Relaxed structures from a DFT study of interstitial Cu at the 30° Shockley partial in Ge (Fd-3m)

They can include metastable forms and reference structures, such as a clean host or a free molecule. Learned potentials proposed many of the starting structures, and made any amorphous part.

The defect in the perfect supercell (CuGe576), relaxed in r2SCAN:
577
Lattice="20.8635 -19.6703 0 20.8635 19.6703 0 0 0 16.0607" pbc="T T T"
Ge 20.867 -17.205 0
Ge 23.185 -16.389 0
Ge 16.227 -13.928 0
Ge 23.181 -13.931 -0.001
Ge 18.545 -13.11 0
Ge 25.499 -13.114 0
Ge 11.591 -10.652 -0.001
Ge 18.544 -10.653 -0.001
Ge 25.495 -10.656 0
Ge 13.908 -9.833 0
Ge 20.862 -9.834 0
Ge 27.813 -9.838 0.001
Ge 13.909 -7.376 -0.001
Ge 20.861 -7.376 -0.001
Ge 27.8 -7.38 0.004
Ge 9.273 -6.556 0
Ge 16.226 -6.556 0
Ge 23.177 -6.556 0
Ge 30.111 -6.547 0.029
Ge 9.274 -4.098 -0.001
Ge 16.227 -4.099 -0.001
Ge 23.178 -4.098 -0.001
Ge 30.117 -4.091 0.004
Ge 37.162 -4.046 0.043
Ge 4.641 -3.277 0
Ge 11.591 -3.279 0
Ge 18.544 -3.279 0
Ge 25.495 -3.277 -0.001
Ge 32.432 -3.262 0.007
Ge 4.638 -0.82 0
Ge 11.591 -0.821 0
Ge 18.545 -0.822 -0.001
Ge 25.496 -0.819 -0.001
Ge 32.441 -0.805 0.004
Ge 39.416 -0.804 0.001
Ge 0.01 0.008 0.001
Ge 6.955 -0.001 0
Ge 13.909 -0.002 0
Ge 20.862 -0.001 0
Ge 27.813 0.004 0.001
Ge 34.755 0.021 0.029
Ge 6.953 2.456 0
Ge 13.909 2.455 -0.001
Ge 20.864 2.457 0
Ge 27.816 2.461 -0.001
Ge 34.769 2.477 0.005
Ge 9.271 3.273 0
Ge 16.227 3.273 0
Ge 23.181 3.278 0
Ge 30.133 3.282 -0.001
Ge 37.091 3.284 0.001
Ge 9.268 5.73 0
Ge 16.229 5.731 -0.001
Ge 23.183 5.736 0
Ge 30.135 5.74 -0.001
Ge 11.587 6.544 0.001
Ge 18.547 6.551 0.002
Ge 25.5 6.557 0
Ge 32.453 6.561 0
Ge 11.578 9.002 0.001
Ge 18.553 9.01 0.001
Ge 25.502 9.015 0
Ge 20.869 9.831 0.001
Ge 27.819 9.836 0
Ge 13.883 12.209 0.043
Ge 20.871 12.288 0.001
Ge 27.82 12.294 0
Ge 16.3 13.061 0.043
Ge 23.187 13.114 0.002
Ge 23.188 15.572 0
Ge 19.706 -16.388 2.008
Ge 19.704 -13.93 2.007
Ge 26.657 -13.934 2.007
Ge 15.067 -13.11 2.008
Ge 22.022 -13.112 2.008
Ge 15.068 -10.652 2.007
Ge 22.02 -10.655 2.007
Ge 28.972 -10.659 2.007
Ge 10.431 -9.833 2.008
Ge 17.385 -9.833 2.007
Ge 24.337 -9.835 2.008
Ge 10.432 -7.376 2.007
Ge 17.385 -7.376 2.007
Ge 24.332 -7.378 2.009
Ge 31.282 -7.384 2.021
Ge 12.749 -6.556 2.008
Ge 19.702 -6.556 2.007
Ge 26.648 -6.556 2.013
Ge 33.599 -6.563 2.028
Ge 5.799 -4.098 2.007
Ge 12.75 -4.098 2.007
Ge 19.703 -4.099 2.006
Ge 26.65 -4.098 2.008
Ge 33.618 -4.102 1.994
Ge 8.116 -3.278 2.008
Ge 15.067 -3.279 2.007
Ge 22.02 -3.278 2.007
Ge 28.965 -3.272 2.014
Ge 35.933 -3.262 2.028
Ge 1.164 -0.816 2.009
Ge 8.114 -0.821 2.007
Ge 15.068 -0.822 2.007
Ge 22.021 -0.82 2.007
Ge 28.97 -0.815 2.01
Ge 35.934 -0.805 2.021
Ge 3.481 0.002 2.008
Ge 10.432 -0.002 2.008
Ge 17.385 -0.003 2.007
Ge 24.338 0.001 2.008
Ge 31.285 0.01 2.014
Ge 38.253 0.006 2.012
Ge 3.478 2.46 2.008
Ge 10.431 2.455 2.008
Ge 17.387 2.455 2.007
Ge 24.34 2.459 2.007
Ge 31.292 2.467 2.008
Ge 38.252 2.465 2.007
Ge 5.796 3.278 2.008
Ge 12.749 3.273 2.008
Ge 19.704 3.275 2.008
Ge 26.657 3.28 2.008
Ge 33.608 3.289 2.013
Ge 12.748 5.731 2.009
Ge 19.707 5.733 2.009
Ge 26.659 5.738 2.007
Ge 33.612 5.745 2.009
Ge 15.068 6.543 2.01
Ge 8.111 6.553 2.008
Ge 22.024 6.554 2.008
Ge 28.976 6.559 2.007
Ge 15.073 9.001 2.016
Ge 22.027 9.012 2.009
Ge 28.978 9.017 2.007
Ge 10.428 9.829 2.012
Ge 17.39 9.82 2.013
Ge 24.343 9.835 2.008
Ge 24.345 12.292 2.009
Ge 19.721 13.114 2.014
Ge 26.661 13.114 2.008
Ge 19.719 15.572 2.017
Ge 22.035 16.396 2.01
Ge 17.41 12.278 2.083
Ge 20.865 -17.208 4.015
Ge 23.183 -16.39 4.016
Ge 16.227 -13.93 4.014
Ge 23.181 -13.932 4.015
Ge 18.545 -13.111 4.015
Ge 25.498 -13.114 4.015
Ge 11.59 -10.651 4.015
Ge 18.544 -10.653 4.014
Ge 25.497 -10.656 4.015
Ge 13.908 -9.833 4.015
Ge 20.861 -9.834 4.015
Ge 27.814 -9.837 4.016
Ge 13.909 -7.375 4.015
Ge 20.86 -7.377 4.015
Ge 27.81 -7.379 4.017
Ge 9.273 -6.556 4.016
Ge 16.226 -6.556 4.015
Ge 23.176 -6.556 4.017
Ge 30.125 -6.556 4.025
Ge 9.274 -4.098 4.015
Ge 16.227 -4.098 4.014
Ge 23.177 -4.098 4.015
Ge 30.133 -4.098 4.013
Ge 37.096 -4.091 4.028
Ge 4.642 -3.277 4.016
Ge 11.591 -3.279 4.015
Ge 18.544 -3.279 4.015
Ge 25.493 -3.277 4.016
Ge 32.452 -3.277 4.006
Ge 4.639 -0.819 4.016
Ge 11.591 -0.821 4.015
Ge 18.545 -0.822 4.014
Ge 25.496 -0.819 4.015
Ge 32.453 -0.817 4.013
Ge 39.413 -0.815 4.018
Ge 0.004 0.004 4.017
Ge 6.956 0 4.016
Ge 13.909 -0.003 4.015
Ge 20.861 0 4.015
Ge 27.812 0.004 4.017
Ge 34.768 0.01 4.025
Ge 6.955 2.458 4.015
Ge 13.909 2.455 4.015
Ge 20.863 2.457 4.015
Ge 27.816 2.462 4.015
Ge 34.772 2.467 4.017
Ge 9.272 3.276 4.016
Ge 16.227 3.272 4.016
Ge 23.18 3.278 4.015
Ge 30.132 3.284 4.016
Ge 37.09 3.283 4.016
Ge 9.271 5.734 4.015
Ge 16.23 5.729 4.017
Ge 23.183 5.736 4.015
Ge 30.135 5.741 4.015
Ge 18.547 6.55 4.018
Ge 11.589 6.551 4.017
Ge 25.499 6.557 4.016
Ge 32.452 6.562 4.017
Ge 11.588 9.009 4.018
Ge 18.552 9.007 4.022
Ge 25.502 9.015 4.016
Ge 13.905 9.828 4.017
Ge 20.868 9.832 4.017
Ge 27.819 9.836 4.015
Ge 13.903 12.286 4.028
Ge 20.873 12.29 4.023
Ge 27.819 12.294 4.016
Ge 16.214 13.123 4.05
Ge 23.189 13.114 4.018
Ge 23.19 15.572 4.017
Ge 18.55 16.398 4.018
Ge 19.705 -16.389 6.023
Ge 19.704 -13.931 6.022
Ge 26.657 -13.934 6.022
Ge 15.067 -13.11 6.022
Ge 22.022 -13.112 6.023
Ge 15.067 -10.653 6.022
Ge 22.02 -10.655 6.022
Ge 28.974 -10.658 6.022
Ge 10.431 -9.832 6.023
Ge 17.385 -9.834 6.022
Ge 24.338 -9.835 6.022
Ge 10.432 -7.375 6.022
Ge 17.384 -7.376 6.022
Ge 24.336 -7.377 6.022
Ge 31.289 -7.38 6.027
Ge 12.75 -6.556 6.023
Ge 19.701 -6.557 6.023
Ge 26.652 -6.556 6.024
Ge 33.605 -6.556 6.028
Ge 5.8 -4.098 6.023
Ge 12.751 -4.098 6.022
Ge 19.702 -4.099 6.022
Ge 26.655 -4.098 6.02
Ge 33.614 -4.098 6.012
Ge 8.116 -3.278 6.023
Ge 15.068 -3.279 6.023
Ge 22.018 -3.278 6.022
Ge 28.973 -3.275 6.021
Ge 35.928 -3.27 6.028
Ge 1.163 -0.818 6.023
Ge 8.115 -0.82 6.023
Ge 15.068 -0.822 6.022
Ge 22.02 -0.821 6.022
Ge 28.974 -0.818 6.022
Ge 35.932 -0.813 6.027
Ge 3.48 0.002 6.023
Ge 10.432 -0.001 6.023
Ge 17.386 -0.003 6.023
Ge 24.337 0.001 6.022
Ge 31.291 0.003 6.021
Ge 38.25 0.005 6.024
Ge 3.478 2.459 6.022
Ge 10.432 2.456 6.023
Ge 17.387 2.454 6.022
Ge 24.34 2.459 6.022
Ge 31.294 2.462 6.02
Ge 38.251 2.463 6.022
Ge 5.796 3.278 6.023
Ge 12.749 3.275 6.023
Ge 19.704 3.276 6.024
Ge 26.656 3.281 6.023
Ge 33.61 3.285 6.024
Ge 12.75 5.732 6.023
Ge 19.707 5.734 6.025
Ge 26.659 5.738 6.022
Ge 33.612 5.742 6.023
Ge 8.111 6.555 6.023
Ge 15.068 6.55 6.022
Ge 22.023 6.555 6.024
Ge 28.975 6.56 6.022
Ge 15.071 9.008 6.021
Ge 22.026 9.013 6.024
Ge 28.978 9.018 6.022
Ge 10.427 9.833 6.024
Ge 17.387 9.831 6.026
Ge 24.343 9.835 6.024
Ge 17.392 12.29 6.039
Ge 24.345 12.293 6.026
Ge 19.708 13.114 6.026
Ge 26.662 13.114 6.024
Ge 19.712 15.572 6.021
Ge 22.029 16.395 6.023
Ge 20.865 -17.209 8.029
Ge 23.182 -16.39 8.03
Ge 16.227 -13.929 8.029
Ge 23.181 -13.933 8.03
Ge 18.544 -13.111 8.03
Ge 25.498 -13.114 8.03
Ge 11.59 -10.651 8.03
Ge 18.544 -10.653 8.029
Ge 25.496 -10.656 8.029
Ge 13.908 -9.833 8.03
Ge 20.861 -9.834 8.03
Ge 27.814 -9.836 8.03
Ge 13.908 -7.376 8.03
Ge 20.86 -7.377 8.029
Ge 27.811 -7.379 8.03
Ge 9.274 -6.555 8.031
Ge 16.226 -6.556 8.03
Ge 23.177 -6.556 8.03
Ge 30.127 -6.556 8.032
Ge 9.275 -4.098 8.03
Ge 16.226 -4.099 8.03
Ge 23.178 -4.098 8.028
Ge 30.131 -4.098 8.027
Ge 37.098 -4.098 8.024
Ge 4.641 -3.277 8.03
Ge 11.592 -3.278 8.03
Ge 18.544 -3.28 8.03
Ge 25.494 -3.277 8.027
Ge 32.447 -3.273 8.014
Ge 4.638 -0.82 8.03
Ge 11.591 -0.821 8.03
Ge 18.545 -0.823 8.029
Ge 25.496 -0.819 8.028
Ge 32.453 -0.815 8.027
Ge 39.412 -0.817 8.028
Ge 0.003 0.003 8.03
Ge 6.956 0 8.031
Ge 13.909 -0.002 8.03
Ge 20.862 -0.002 8.03
Ge 27.813 0.003 8.028
Ge 34.769 0.008 8.032
Ge 6.955 2.458 8.03
Ge 13.909 2.456 8.03
Ge 20.864 2.456 8.03
Ge 27.816 2.461 8.029
Ge 34.772 2.466 8.03
Ge 9.272 3.276 8.03
Ge 16.227 3.274 8.03
Ge 23.181 3.277 8.03
Ge 30.133 3.283 8.027
Ge 37.09 3.283 8.03
Ge 9.271 5.734 8.03
Ge 16.229 5.731 8.028
Ge 23.184 5.735 8.03
Ge 30.135 5.74 8.028
Ge 11.589 6.553 8.03
Ge 18.545 6.554 8.032
Ge 25.5 6.557 8.03
Ge 32.452 6.562 8.03
Ge 11.589 9.01 8.028
Ge 18.548 9.013 8.032
Ge 25.503 9.015 8.03
Ge 13.907 9.829 8.025
Ge 20.865 9.834 8.031
Ge 27.819 9.836 8.03
Ge 13.911 12.286 8.024
Ge 20.866 12.292 8.032
Ge 27.821 12.294 8.03
Ge 16.226 13.114 8.041
Ge 23.184 13.114 8.032
Ge 23.188 15.572 8.029
Ge 18.551 16.395 8.025
Ge 19.706 -16.388 10.037
Ge 19.704 -13.931 10.037
Ge 26.657 -13.935 10.037
Ge 15.067 -13.109 10.037
Ge 22.021 -13.112 10.037
Ge 15.068 -10.652 10.037
Ge 22.02 -10.655 10.037
Ge 28.972 -10.659 10.036
Ge 10.431 -9.833 10.038
Ge 17.385 -9.833 10.037
Ge 24.337 -9.835 10.037
Ge 10.432 -7.375 10.038
Ge 17.385 -7.376 10.037
Ge 24.334 -7.378 10.037
Ge 31.289 -7.382 10.035
Ge 12.75 -6.556 10.038
Ge 19.702 -6.556 10.038
Ge 26.65 -6.556 10.035
Ge 33.606 -6.564 10.024
Ge 5.801 -4.098 10.036
Ge 12.75 -4.099 10.037
Ge 19.703 -4.099 10.037
Ge 26.651 -4.098 10.034
Ge 33.626 -4.107 10.003
Ge 8.117 -3.278 10.037
Ge 15.067 -3.279 10.038
Ge 22.02 -3.278 10.037
Ge 28.966 -3.274 10.03
Ge 35.936 -3.27 10.024
Ge 1.162 -0.818 10.037
Ge 8.115 -0.82 10.037
Ge 15.068 -0.822 10.037
Ge 22.021 -0.82 10.037
Ge 28.971 -0.816 10.036
Ge 35.935 -0.812 10.035
Ge 3.479 0.002 10.038
Ge 10.432 -0.001 10.038
Ge 17.386 -0.004 10.037
Ge 24.338 0.001 10.037
Ge 31.287 0.009 10.03
Ge 38.252 0.007 10.035
Ge 3.478 2.459 10.037
Ge 10.431 2.457 10.037
Ge 17.388 2.453 10.036
Ge 24.34 2.459 10.037
Ge 31.292 2.467 10.034
Ge 38.251 2.465 10.036
Ge 5.795 3.278 10.038
Ge 12.749 3.275 10.038
Ge 19.704 3.275 10.037
Ge 26.657 3.28 10.037
Ge 33.61 3.287 10.035
Ge 12.749 5.733 10.037
Ge 19.708 5.732 10.036
Ge 26.659 5.738 10.037
Ge 33.612 5.744 10.037
Ge 15.068 6.548 10.035
Ge 8.111 6.554 10.037
Ge 22.024 6.554 10.037
Ge 28.976 6.559 10.037
Ge 15.072 9.006 10.028
Ge 22.028 9.011 10.035
Ge 28.978 9.016 10.037
Ge 10.426 9.83 10.035
Ge 17.386 9.833 10.04
Ge 24.344 9.835 10.037
Ge 17.386 12.294 10.048
Ge 24.346 12.292 10.036
Ge 19.706 13.114 10.04
Ge 26.662 13.114 10.038
Ge 19.714 15.572 10.028
Ge 22.03 16.395 10.036
Ge 20.865 -17.208 12.044
Ge 23.183 -16.39 12.045
Ge 16.227 -13.928 12.044
Ge 23.18 -13.932 12.044
Ge 18.545 -13.11 12.045
Ge 25.498 -13.114 12.045
Ge 11.591 -10.652 12.045
Ge 18.544 -10.653 12.044
Ge 25.495 -10.656 12.044
Ge 13.908 -9.833 12.045
Ge 20.862 -9.834 12.045
Ge 27.812 -9.838 12.043
Ge 13.909 -7.376 12.045
Ge 20.861 -7.376 12.045
Ge 27.805 -7.38 12.043
Ge 9.273 -6.556 12.046
Ge 16.226 -6.556 12.045
Ge 23.177 -6.556 12.045
Ge 30.121 -6.556 12.036
Ge 9.274 -4.098 12.045
Ge 16.227 -4.099 12.045
Ge 23.178 -4.098 12.044
Ge 30.119 -4.098 12.04
Ge 37.104 -4.09 12.025
Ge 4.644 -3.277 12.044
Ge 11.591 -3.279 12.046
Ge 18.544 -3.279 12.045
Ge 25.494 -3.277 12.043
Ge 32.431 -3.261 11.971
Ge 4.639 -0.819 12.044
Ge 11.591 -0.821 12.045
Ge 18.545 -0.822 12.045
Ge 25.496 -0.819 12.044
Ge 32.448 -0.803 12.039
Ge 39.412 -0.813 12.04
Ge 0.004 0.005 12.045
Ge 6.956 0 12.046
Ge 13.908 -0.003 12.045
Ge 20.862 -0.001 12.045
Ge 27.812 0.004 12.044
Ge 34.766 0.015 12.036
Ge 6.954 2.458 12.045
Ge 13.909 2.455 12.044
Ge 20.864 2.457 12.045
Ge 27.816 2.461 12.044
Ge 34.771 2.472 12.043
Ge 9.272 3.276 12.045
Ge 16.228 3.27 12.043
Ge 23.181 3.278 12.045
Ge 30.132 3.283 12.044
Ge 37.091 3.285 12.043
Ge 9.27 5.733 12.044
Ge 16.231 5.727 12.039
Ge 23.183 5.736 12.045
Ge 30.136 5.74 12.044
Ge 18.548 6.549 12.044
Ge 11.588 6.551 12.045
Ge 25.5 6.557 12.046
Ge 32.453 6.561 12.045
Ge 11.586 9.009 12.04
Ge 18.555 9.006 12.039
Ge 25.502 9.015 12.045
Ge 13.906 9.82 12.032
Ge 20.87 9.83 12.043
Ge 27.819 9.836 12.046
Ge 13.906 12.278 12.024
Ge 20.875 12.288 12.039
Ge 27.82 12.294 12.045
Ge 23.189 13.113 12.045
Ge 23.192 15.571 12.039
Ge 18.558 16.399 12.033
Ge 16.22 13.118 12.06
Ge 33.54 -6.608 14.009
Ge 33.539 -4.045 14.012
Ge 35.956 -3.19 14.01
Ge 15.07 6.539 14.048
Ge 15.084 8.995 14.025
Ge 17.399 9.82 14.049
Ge 17.408 12.278 14.047
Ge 19.722 13.106 14.049
Ge 19.729 15.563 14.024
Ge 22.04 16.395 14.048
Ge 19.708 -16.385 14.053
Ge 19.705 -13.928 14.052
Ge 26.655 -13.936 14.052
Ge 15.067 -13.11 14.053
Ge 22.023 -13.111 14.053
Ge 15.068 -10.652 14.052
Ge 22.021 -10.654 14.052
Ge 28.966 -10.662 14.052
Ge 10.431 -9.833 14.053
Ge 17.385 -9.834 14.053
Ge 24.338 -9.835 14.053
Ge 10.432 -7.375 14.053
Ge 17.385 -7.376 14.052
Ge 24.335 -7.377 14.052
Ge 31.219 -7.393 14.072
Ge 12.75 -6.556 14.053
Ge 19.702 -6.556 14.053
Ge 26.652 -6.555 14.053
Ge 5.799 -4.098 14.052
Ge 12.75 -4.098 14.053
Ge 19.703 -4.099 14.052
Ge 26.652 -4.098 14.05
Ge 8.116 -3.278 14.053
Ge 15.068 -3.279 14.053
Ge 22.02 -3.278 14.053
Ge 28.968 -3.272 14.052
Ge 1.163 -0.817 14.051
Ge 8.114 -0.821 14.053
Ge 15.068 -0.821 14.052
Ge 22.021 -0.82 14.052
Ge 28.97 -0.815 14.052
Ge 35.921 -0.742 14.071
Ge 3.481 0.002 14.053
Ge 10.432 -0.002 14.053
Ge 17.386 -0.003 14.053
Ge 24.338 0.001 14.053
Ge 31.287 0.006 14.052
Ge 38.261 0.013 14.052
Ge 3.478 2.459 14.052
Ge 10.431 2.456 14.052
Ge 17.387 2.455 14.052
Ge 24.34 2.459 14.052
Ge 31.293 2.465 14.051
Ge 38.252 2.472 14.052
Ge 5.795 3.277 14.053
Ge 12.749 3.273 14.053
Ge 19.704 3.276 14.054
Ge 26.657 3.28 14.053
Ge 33.61 3.285 14.053
Ge 12.748 5.731 14.051
Ge 19.707 5.734 14.053
Ge 26.659 5.738 14.053
Ge 33.612 5.743 14.053
Ge 8.11 6.551 14.053
Ge 22.024 6.554 14.053
Ge 28.976 6.559 14.053
Ge 22.027 9.012 14.052
Ge 28.978 9.017 14.053
Ge 10.423 9.819 14.052
Ge 24.343 9.835 14.054
Ge 24.344 12.293 14.053
Ge 26.661 13.114 14.054
Cu 35.358 -5.331 15.044
Ge 13.918 9.759 16.042
Ge 18.62 16.408 16.042
